Relaxed point defects in BePt2Li (Fm-3m)

Each is one defect in a periodic cell, named by the atoms that it adds and removes. Nearby atoms may have rearranged, and its site needn't be the most stable one. Unless it was free, the lattice is the bulk crystal's, which may come from another functional.

One Li vacancy (Be16Li15Pt32), relaxed in r2SCAN:
63
Lattice="-5.7069 5.7069 -5.7069 5.7069 5.7069 -5.7069 5.7069 -5.7069 -5.7069" pbc="T T T"
Pt 1.425 1.425 -12.837
Pt 4.282 1.425 -12.837
Pt 1.425 4.282 -12.837
Pt 4.282 4.282 -12.837
Li 2.853 0.01 -11.403
Li 0.01 2.853 -11.403
Be 2.853 2.853 -11.42
Li 5.696 2.853 -11.403
Li 2.853 5.696 -11.403
Pt 1.425 -1.423 -9.988
Pt 4.282 -1.423 -9.988
Pt -1.423 1.425 -9.988
Pt 7.13 1.425 -9.988
Pt 1.459 1.459 -9.954
Pt 4.247 1.459 -9.954
Pt 1.459 4.247 -9.954
Pt 4.247 4.247 -9.954
Pt -1.423 4.282 -9.988
Pt 7.13 4.282 -9.988
Pt 1.425 7.13 -9.988
Pt 4.282 7.13 -9.988
Li 0.01 0.01 -8.56
Be 2.853 -0.007 -8.56
Li 5.696 0.01 -8.56
Be 8.56 0 -8.56
Be -0.007 2.853 -8.56
Be 5.714 2.853 -8.56
Li 0.01 5.696 -8.56
Be 2.853 5.714 -8.56
Li 5.696 5.696 -8.56
Be 0 8.56 -8.56
Pt 1.459 1.459 -7.166
Pt 4.247 1.459 -7.166
Pt 1.459 4.247 -7.166
Pt 4.247 4.247 -7.166
Pt 1.425 -1.423 -7.132
Pt 4.282 -1.423 -7.132
Pt -1.423 1.425 -7.132
Pt 7.13 1.425 -7.132
Pt -1.423 4.282 -7.132
Pt 7.13 4.282 -7.132
Pt 1.425 7.13 -7.132
Pt 4.282 7.13 -7.132
Be 2.853 -2.853 -5.707
Be 0 0 -5.707
Li 2.853 0.01 -5.717
Be 5.707 0 -5.707
Be -2.853 2.853 -5.707
Li 0.01 2.853 -5.717
Be 2.853 2.853 -5.7
Li 5.696 2.853 -5.717
Be 0 5.707 -5.707
Li 2.853 5.696 -5.717
Pt 1.425 1.425 -4.284
Pt 4.282 1.425 -4.284
Pt 1.425 4.282 -4.284
Pt 4.282 4.282 -4.284
Li 2.853 -2.853 -2.853
Be 2.853 0 -2.853
Li -2.853 2.853 -2.853
Be 0 2.853 -2.853
Li 2.853 2.853 -2.853
Be 0 0 0

One Pt vacancy (Be16Li16Pt31), relaxed in r2SCAN:
63
Lattice="-5.7069 5.7069 -5.7069 5.7069 5.7069 -5.7069 5.7069 -5.7069 -5.7069" pbc="T T T"
Pt 4.307 4.307 -15.696
Li 2.869 2.869 -14.272
Pt 4.325 4.325 -12.886
Pt 4.253 1.428 -12.814
Pt 1.428 4.253 -12.814
Be 2.922 2.922 -11.482
Li 5.711 2.869 -11.43
Be 8.543 2.86 -11.421
Li 2.869 5.711 -11.43
Be 5.7 5.7 -11.397
Be 2.86 8.543 -11.421
Li 2.646 0.207 -11.207
Li 0.207 2.646 -11.207
Pt 4.253 -1.4 -9.985
Pt 4.313 1.427 -9.987
Pt 7.134 1.427 -9.987
Pt 9.954 1.427 -9.987
Pt -1.4 4.253 -9.985
Pt 1.427 4.313 -9.987
Pt 4.253 4.253 -9.989
Pt 1.427 7.134 -9.987
Pt 1.427 9.954 -9.987
Li 0.207 0.207 -8.768
Li 2.646 2.646 -8.768
Be 8.543 -0.007 -8.553
Be 5.724 2.86 -8.553
Be 2.86 5.724 -8.553
Li 5.691 5.691 -8.565
Be -0.007 8.543 -8.553
Li 2.869 -2.858 -8.544
Be 2.922 -0.069 -8.492
Li 5.711 -0.016 -8.544
Li -2.858 2.869 -8.544
Be -0.069 2.922 -8.492
Li -0.016 5.711 -8.544
Pt 1.428 -1.4 -7.16
Pt -1.4 1.428 -7.16
Pt 4.253 1.425 -7.16
Pt 4.235 4.235 -7.179
Pt 1.425 4.253 -7.16
Pt 4.307 -4.282 -7.107
Pt 4.325 -1.472 -7.088
Pt 1.427 1.427 -7.101
Pt 7.134 1.427 -7.134
Pt -4.282 4.307 -7.107
Pt -1.472 4.325 -7.088
Pt 1.427 7.134 -7.134
Be 5.638 5.638 -5.776
Li 2.869 -0.016 -5.703
Be 5.7 0.017 -5.714
Li 5.691 2.849 -5.723
Li -0.016 2.869 -5.703
Be 2.86 2.86 -5.69
Be 0.017 5.7 -5.714
Li 2.849 5.691 -5.723
Pt 1.427 -1.427 -4.28
Pt -1.427 1.427 -4.28
Pt 1.427 1.427 -4.28
Pt 4.28 1.427 -4.28
Pt 1.427 4.28 -4.28
Be 2.86 -0.007 -2.871
Be -0.007 2.86 -2.871
Pt 1.427 1.427 -1.459

One Be vacancy (Be15Li16Pt32), relaxed in r2SCAN:
63
Lattice="-5.7069 5.7069 -5.7069 5.7069 5.7069 -5.7069 5.7069 -5.7069 -5.7069" pbc="T T T"
Pt 4.28 4.28 -12.839
Be 2.842 2.842 -11.414
Li 5.707 2.853 -11.414
Li 2.853 5.707 -11.414
Pt 1.424 1.424 -9.99
Pt 4.282 1.427 -9.987
Pt 7.132 1.427 -9.987
Pt 1.427 4.282 -9.987
Pt 4.28 4.28 -9.989
Pt 1.427 7.132 -9.987
Li 0 0 -8.568
Be 2.842 0 -8.572
Li 5.707 0 -8.56
Be 8.572 0 -8.572
Be 0 2.842 -8.572
Li 2.853 2.853 -8.56
Li 0 5.707 -8.56
Be 0 8.572 -8.572
Be 5.707 2.865 -8.549
Be 2.865 5.707 -8.549
Pt 1.427 -1.427 -7.132
Pt 4.28 -1.425 -7.133
Pt 7.133 -1.425 -7.133
Pt -1.427 1.427 -7.132
Pt 1.427 1.427 -7.132
Pt 4.28 1.425 -7.133
Pt 7.133 1.425 -7.133
Pt -1.425 4.28 -7.133
Pt 1.425 4.28 -7.133
Pt 4.283 4.283 -7.131
Pt -1.425 7.133 -7.133
Pt 1.425 7.133 -7.133
Be 2.865 -2.865 -5.707
Li 5.707 -2.862 -5.707
Be 0 0 -5.707
Li 2.853 0 -5.707
Be 5.707 0 -5.707
Be -2.865 2.865 -5.707
Li 0 2.853 -5.707
Be 2.865 2.865 -5.707
Li 5.707 2.862 -5.707
Li -2.862 5.707 -5.707
Be 0 5.707 -5.707
Li 2.862 5.707 -5.707
Pt 4.283 -4.283 -4.283
Pt 1.427 -1.427 -4.282
Pt 4.28 -1.425 -4.28
Pt -1.427 1.427 -4.282
Pt 1.427 1.427 -4.282
Pt 4.28 1.425 -4.28
Pt -4.283 4.283 -4.283
Pt -1.425 4.28 -4.28
Pt 1.425 4.28 -4.28
Pt 4.283 4.283 -4.283
Li 2.853 -2.853 -2.853
Li -2.853 2.853 -2.853
Li 2.853 2.853 -2.853
Li 0 0 -2.845
Be 2.842 0 -2.842
Be 0 2.842 -2.842
Pt 1.424 -1.424 -1.424
Pt -1.424 1.424 -1.424
Pt 1.424 1.424 -1.424
